Relaxed structures: In0.5Ga0.5P/In0.375Al0.5Ga0.125P on GaAs(001)

Each layer is strained to the substrate's lattice, and an alloy is one quasirandom cell.

A superlattice of the two layers (Al12Ga15In21P48), relaxed in r2SCAN:
96
Lattice="7.9917 0 0 0 7.9917 0 0 0 33.7157" pbc="T T T"
Ga 4.052 4.009 0.646
Ga 7.93 4.014 0.617
Ga 4.059 7.97 0.642
In 7.935 7.975 0.663
P 1.991 3.995 1.854
P 2.116 0.003 1.969
P 5.995 4.076 2.023
P 5.877 7.899 2.14
In 2.044 2.039 3.459
In 5.961 2.03 3.518
Ga 5.954 5.949 3.472
In 2.034 5.955 3.453
P 7.886 5.988 4.818
P 4.099 5.882 4.942
P 0.023 1.989 4.954
P 3.986 2.109 5.077
Ga 4.034 4.037 6.425
In 7.963 4.032 6.415
In 7.954 7.942 6.419
In 4.027 7.953 6.421
P 2.108 4.104 7.786
P 5.89 3.998 7.894
P 1.995 7.877 7.902
P 5.991 0.002 8.009
Ga 2.037 5.953 9.243
In 2.032 2.029 9.251
Ga 5.955 2.034 9.269
Ga 5.963 5.962 9.254
P 0.006 5.88 10.505
P 7.886 2.112 10.617
P 3.998 5.991 10.615
P 4.099 1.99 10.728
Ga 4.019 4.028 11.97
Ga 7.959 4.037 11.978
Ga 4.031 7.948 12.002
In 7.968 7.955 11.962
P 2.005 4.001 13.236
P 5.974 4.109 13.326
P 2.095 7.99 13.342
P 5.908 7.872 13.432
In 2.038 2.034 14.826
In 5.96 2.027 14.774
In 2.031 5.961 14.836
Ga 5.954 5.956 14.812
P 7.871 5.898 16.195
P 7.968 2.09 16.278
P 4.114 5.979 16.31
P 4.029 2.006 16.392
Al 7.926 4.012 17.626
Al 4.055 7.975 17.646
Al 4.048 4.01 17.654
In 7.92 7.969 17.664
P 1.987 4.026 18.827
P 2.106 7.971 18.945
P 5.99 4.006 19.061
P 5.869 7.99 19.177
In 2.028 2.04 20.387
Ga 5.956 2.037 20.448
In 2.031 5.958 20.44
Al 5.959 5.965 20.459
P 7.906 2.002 21.778
P 7.897 5.997 21.798
P 4.076 2.11 21.893
P 4.091 5.884 21.913
In 4.022 0.008 23.322
In 7.965 0.01 23.324
Al 4.024 3.992 23.324
In 7.964 3.994 23.327
P 2.106 4 24.733
P 1.998 0.003 24.845
P 5.881 3.996 24.778
P 5.994 0.002 24.891
Ga 2.036 2.033 26.109
Al 5.966 2.03 26.11
Al 2.032 5.967 26.112
Al 5.964 5.964 26.114
P 7.984 2.114 27.362
P 7.983 5.878 27.365
P 4.014 1.997 27.476
P 4.009 6.001 27.48
Al 4.024 0.008 28.814
In 7.954 0.005 28.774
Al 4.017 3.994 28.784
Al 7.961 3.992 28.794
P 2.004 3.984 30.018
P 2.086 0.014 30.129
P 5.973 3.996 30.171
P 5.9 0.006 30.283
In 2.029 2.035 31.618
Ga 5.961 2.034 31.574
In 2.031 5.959 31.574
Al 5.963 5.964 31.559
P 7.887 5.905 32.923
P 7.871 2.088 32.964
P 4.104 5.979 33.027
P 4.118 2.008 33.065
